Relaxed crystal structures

Ti5NbC3 (C2/m), relaxed in r2SCAN:
{"group": "C2/m", "cell": {"a": 9.531, "b": 7.106, "c": 7.824, "beta": 115.09}, "sites": [["Ti", "4g", 0, 0.2995, 0], ["Ti", "4i", 0.2334, 0, 0.0295], ["Ti", "4i", 0.4316, 0, 0.6338], ["Ti", "8j", 0.1684, 0.2018, 0.6699], ["Nb", "4i", 0.0995, 0, 0.3012], ["C", "2a", 0, 0, 0], ["C", "2c", 0, 0, 0.5], ["C", "4i", 0.3341, 0, 0.8346], ["C", "4i", 0.3377, 0, 0.3319]]}

Ti5NbC3 (C2/m), relaxed in r2SCAN:
{"group": "C2/m", "cell": {"a": 5.338, "b": 9.296, "c": 10.272, "beta": 109.45}, "sites": [["Nb", "4i", 0.747, 0, 0.1226], ["Ti", "8j", 0.7418, 0.3325, 0.1186], ["Ti", "4i", 0.7415, 0, 0.617], ["Ti", "8j", 0.7416, 0.3335, 0.617], ["C", "2a", 0, 0, 0], ["C", "4g", 0, 0.3307, 0], ["C", "2c", 0, 0, 0.5], ["C", "4h", 0, 0.3333, 0.5]]}

Ti3AlC2 (P63/mmc), relaxed in r2SCAN:
{"group": "P6_3/mmc", "cell": {"a": 3.069, "c": 18.631}, "sites": [["Ti", "2a", 0, 0, 0], ["Ti", "4f", "1/3", "2/3", 0.1271], ["Al", "2b", 0, 0, 0.25], ["C", "4f", "1/3", "2/3", 0.5694]]}

Ti3GaC2 (P63/mmc), relaxed in PBEsol:
{"group": "P6_3/mmc", "cell": {"a": 3.056, "c": 18.137}, "sites": [["Ti", "2a", 0, 0, 0], ["Ti", "4f", "1/3", "2/3", 0.1293], ["Ga", "2b", 0, 0, 0.25], ["C", "4f", "1/3", "2/3", 0.5705]]}
